Crystal record: In2SnGeTe6 (P31m)

This crystal was built from InGeTe3 (P-31m; itself a constructed crystal) by replacing 50% of the Ge by Sn in an ordered pattern.

Our DFT code relaxed the cell in r2SCAN+D3(BJ), with our DFT code's soft PAW datasets, plane waves to 500 eV, Gaussian smearing of 0.1 eV. A copy was also relaxed with the hybrid HSE06+D3(BJ) (our DFT code) and rVV10 (our DFT code).

Computing times, on virtual CPUs of a shared AMD EPYC server
Method | k-points | One run
r2SCAN+D3(BJ) (our DFT code) | 5×5×4 | 91 s on 1 CPU
rVV10 (our DFT code) | 5×5×4 | 61 s on 1 CPU
TPSS (VASP) | 5×5×4 | not given
DD-RSH-CAM (our DFT code) | 3×3×2 | 1.7 min on 2 CPUs
HSE06+D3(BJ) (our DFT code) | 2×2×2 | 63 s on 1 CPU
One run is the wall time to compute the 10-atom cell from scratch, at fixed geometry with those k-points, plus any analysis of its bands, orbitals and charges, which differs between methods. One run of DD-RSH-CAM (our DFT code) leaves out the run for its permittivity. Semilocal runs correct the energies, forces and stresses of HSE06+D3(BJ) (our DFT code) for a coarse k-mesh, and a single run's time leaves them out.

Spin-orbit coupling is left out of the properties listed below, though the crystal holds Te. HSE06+D3(BJ) (our DFT code): In tests on layered crystals, this functional made a layer's own lattice about 1% too small, and put the layers about 3% too close. The HSE06+D3(BJ) k-mesh is coarse, which can put its gap about 0.05 eV off.

{"space_group": "P31m (No. 157)", "abc_angstrom": [7.24, 7.24, 7.308], "angles": [90, 90, 120], "sites": [["Sn", "1a", 0, 0, 0.1852], ["Ge", "1a", 0, 0, 0.8327], ["In", "2b", 0.3333, 0.6667, 0.9935], ["Te", "3c", 0, 0.3701, 0.2616], ["Te", "3c", 0, 0.6561, 0.7368]]}

At 0 K, r2SCAN+D3(BJ) finds no imaginary vibration at the zone centre.

Property | Method and value
Band gap (eV) | r2SCAN+D3(BJ) gives 0.65, HSE06+D3(BJ) gives 0.51, rVV10 gives 0.00
Formation energy (eV/atom) | r2SCAN+D3(BJ) gives −0.264, HSE06+D3(BJ) gives −0.233, rVV10 gives −0.155
Volume per atom (Å³) | r2SCAN+D3(BJ) gives 33.18, HSE06+D3(BJ) gives 30.80, rVV10 gives 34.20
Bulk modulus (GPa) | HSE06+D3(BJ) gives 34, rVV10 gives 26
Harmonic-mean electron mass (m_e) | r2SCAN+D3(BJ) gives 0.155, HSE06+D3(BJ) gives 0.318

In r2SCAN+D3(BJ) the valence edge is mainly Te p; the conduction edge is mainly Te p and In s.